Relaxed surfaces of Hf2Ag5F13 (C2/m)

Miller indices refer to the conventional cell with roughly a = 12.0 Å, b = 5.7 Å, c = 8.6 Å, beta = 97.5°. A slab's termination, or an adsorbate's site, needn't be the most stable one. Unless it was free, the lattice is the bulk crystal's, which may come from another functional.

A (20-1) slab (20 Ag, 52 F and 8 Hf atoms), relaxed in r2SCAN with the first 34 atoms held:
80
Lattice="10.2786 0 0 -3.2929 11.1599 0 0 0 25.2517" pbc="T T F"
F 0.229 1.816 10.865
F -0.468 4.179 10.865
F -1.417 7.396 10.865
F -2.114 9.759 10.865
Ag 1.967 3.613 11.146
Ag 0.321 9.193 11.146
F 5.059 0.122 11.166
F 4.315 2.643 11.166
F 3.412 5.702 11.166
F 2.668 8.223 11.166
F 8.316 1.075 11.917
F 7.567 3.611 11.917
Ag 5.41 4.629 11.928
F 6.669 6.655 11.917
F 5.921 9.191 11.917
Ag 3.764 10.209 11.928
Ag 0.476 0.14 12.626
Ag -1.17 5.72 12.626
Ag 4.174 1.232 13.323
F 2.017 2.25 13.335
F 1.269 4.786 13.335
Ag 2.528 6.812 13.323
F 0.371 7.83 13.335
F -0.378 10.366 13.335
F 6.172 0.159 14.086
Ag 7.617 2.248 14.106
F 5.269 3.217 14.086
F 4.526 5.738 14.086
Ag 5.97 7.827 14.106
F 3.623 8.797 14.086
F -0.226 1.682 14.387
F -0.923 4.044 14.387
F -1.873 7.262 14.387
F -2.57 9.624 14.387
Ag 2.927 3.9 7.645
F 5.677 0.29 8.29
F 4.958 2.888 8.284
F 4.081 5.848 8.276
F 3.279 8.42 8.287
F 8.936 1.195 9.01
F 8.185 3.829 8.989
F 7.286 6.795 8.999
F 6.488 9.422 9.016
Ag 4.322 10.373 8.975
Ag 0.988 0.274 9.112
F 2.707 2.117 9.136
Ag 6.045 4.816 9.112
F 1.777 5.272 9.142
Ag -0.653 5.89 9.121
F 1.031 7.578 9.348
F 0.033 10.938 9.349
Hf 4.605 1.326 9.575
Hf 2.946 6.969 9.575
F 6.621 1.962 10.082
F 4.974 7.524 10.088
Hf 8.611 2.535 10.505
Hf 6.964 8.126 10.511
Hf 0.973 3.326 14.747
Hf -0.672 8.895 14.741
F 2.963 3.899 15.17
F 1.318 9.496 15.164
Hf 4.979 4.535 15.677
Hf 3.346 10.052 15.677
F 6.258 6.083 15.902
F 5.26 9.443 15.904
F 7.807 0.589 16.11
Ag 3.539 1.045 16.14
F 6.878 3.744 16.116
Ag 8.596 5.587 16.14
Ag 6.945 11.131 16.131
F 0.648 4.666 16.242
F -0.197 7.599 16.236
F 1.399 2.032 16.263
Ag 1.97 6.648 16.277
F -0.995 10.225 16.253
F 5.503 0.012 16.976
F 4.626 2.973 16.968
F 3.907 5.571 16.962
F 3.012 8.601 16.965
Ag 6.657 1.961 17.606

A (20-1) slab (20 Ag, 52 F and 8 Hf atoms), relaxed in r2SCAN with the first 41 atoms held:
80
Lattice="10.2786 0 0 -3.2929 11.1599 0 0 0 25.2517" pbc="T T F"
Ag 2.927 3.9 6.395
F 5.677 0.29 7.04
F 4.958 2.888 7.034
F 4.081 5.848 7.026
F 3.279 8.42 7.037
F 8.185 3.829 7.739
F 7.286 6.795 7.749
Ag 4.322 10.373 7.725
F 8.936 1.195 7.76
F 6.488 9.422 7.766
Ag 0.988 0.274 7.862
F 2.707 2.117 7.886
Ag 6.045 4.816 7.862
F 1.777 5.272 7.892
Ag -0.653 5.89 7.871
F 1.031 7.578 8.098
F 0.033 10.938 8.099
Hf 4.605 1.326 8.325
Hf 2.946 6.969 8.325
F 6.621 1.962 8.832
F 4.974 7.524 8.838
Hf 8.611 2.535 9.255
Hf 6.964 8.126 9.261
F 0.229 1.816 9.615
F -0.468 4.179 9.615
F -1.417 7.396 9.615
F -2.114 9.759 9.615
F 5.059 0.122 9.916
F 4.315 2.643 9.916
Ag 1.967 3.613 9.896
F 3.412 5.702 9.916
F 2.668 8.223 9.916
Ag 0.321 9.193 9.896
F 8.316 1.075 10.667
F 7.567 3.611 10.667
Ag 5.41 4.629 10.678
F 6.669 6.655 10.667
F 5.921 9.191 10.667
Ag 3.764 10.209 10.678
Ag 0.476 0.14 11.376
Ag -1.17 5.72 11.376
Ag 4.259 1.27 12.083
F 2.035 2.225 12.096
F 1.265 4.766 12.067
Ag 2.545 6.805 12.091
F 0.435 7.862 12.064
F -0.302 10.425 12.099
F 4.498 5.663 12.784
Ag 5.956 7.829 12.821
F 3.578 8.846 12.8
Ag 7.657 2.254 12.891
F 5.407 3.208 12.947
F 6.293 0.247 12.968
F -1.84 7.298 13.033
F -2.523 9.624 13.038
F -0.252 1.687 13.11
F -0.942 4.011 13.11
Hf -0.638 8.918 13.45
Hf 0.976 3.311 13.48
F 2.977 3.882 13.914
F 1.341 9.516 13.938
Hf 4.975 4.564 14.455
Hf 3.379 10.028 14.47
F 6.219 6.153 14.568
F 5.287 9.368 14.589
Ag 8.581 5.625 14.82
Ag 3.562 1.042 14.899
F -0.215 7.601 14.945
Ag 6.968 11.092 14.851
F 1.405 2.012 14.985
F 6.875 3.878 15.044
F 0.644 4.663 14.958
Ag 1.944 6.647 15.024
F -1.006 10.226 14.972
F 7.893 0.478 15.061
F 4.616 2.988 15.725
F 3.891 5.603 15.722
F 3.036 8.565 15.738
F 2.222 11.156 15.745
Ag 6.665 1.97 16.323

A (20-1) slab with CO added as an adsorbate (20 Ag, 1 C, 52 F, 8 Hf and 1 O atoms), relaxed in r2SCAN with the first 41 atoms held:
82
Lattice="10.2786 0 0 -3.2929 11.1599 0 0 0 25.2517" pbc="T T F"
Ag 2.927 3.9 6.395
F 5.677 0.29 7.04
F 4.958 2.888 7.034
F 4.081 5.848 7.026
F 3.279 8.42 7.037
F 8.185 3.829 7.739
F 7.286 6.795 7.749
Ag 4.322 10.373 7.725
F 8.936 1.195 7.76
F 6.488 9.422 7.766
Ag 0.988 0.274 7.862
F 2.707 2.117 7.886
Ag 6.045 4.816 7.862
F 1.777 5.272 7.892
Ag -0.653 5.89 7.871
F 1.031 7.578 8.098
F 0.033 10.938 8.099
Hf 4.605 1.326 8.325
Hf 2.946 6.969 8.325
F 6.621 1.962 8.832
F 4.974 7.524 8.838
Hf 8.611 2.535 9.255
Hf 6.964 8.126 9.261
F 0.229 1.816 9.615
F -0.468 4.179 9.615
F -1.417 7.396 9.615
F -2.114 9.759 9.615
F 5.059 0.122 9.916
F 4.315 2.643 9.916
Ag 1.967 3.613 9.896
F 3.412 5.702 9.916
F 2.668 8.223 9.916
Ag 0.321 9.193 9.896
F 8.316 1.075 10.667
F 7.567 3.611 10.667
Ag 5.41 4.629 10.678
F 6.669 6.655 10.667
F 5.921 9.191 10.667
Ag 3.764 10.209 10.678
Ag 0.476 0.14 11.376
Ag -1.17 5.72 11.376
Ag 4.233 1.248 12.059
F 2.047 2.232 12.086
F 1.321 4.781 12.072
Ag 2.567 6.822 12.091
F 0.433 7.874 12.077
F -0.363 10.415 12.092
F 4.523 5.682 12.845
F 3.573 8.843 12.847
F 6.267 0.233 12.863
Ag 7.665 2.265 12.865
F 5.384 3.214 12.856
Ag 5.944 7.82 12.887
F -0.231 1.713 13.074
F -0.901 4.043 13.098
F -1.845 7.277 13.069
F -2.559 9.594 13.051
Hf 1 3.326 13.472
Hf -0.658 8.912 13.46
F 3.011 3.826 13.927
F 1.305 9.602 13.931
Hf 5.023 4.482 14.444
Hf 3.341 10.12 14.448
F 6.301 6.042 14.616
F 5.255 9.486 14.621
Ag 8.629 5.583 14.842
Ag 6.931 11.146 14.816
F 7.798 0.641 14.95
Ag 3.496 1.027 14.858
F 6.906 3.691 14.943
F 0.694 4.696 14.944
F -0.152 7.599 14.929
F 1.36 2.028 15.002
Ag 2.035 6.67 15.028
F -1.054 10.201 14.99
F 5.499 0.127 15.709
F 4.684 2.886 15.695
F 3.945 5.527 15.723
F 2.999 8.666 15.737
Ag 6.698 1.975 16.588
C 7.359 2.204 18.449
O 7.733 2.342 19.504
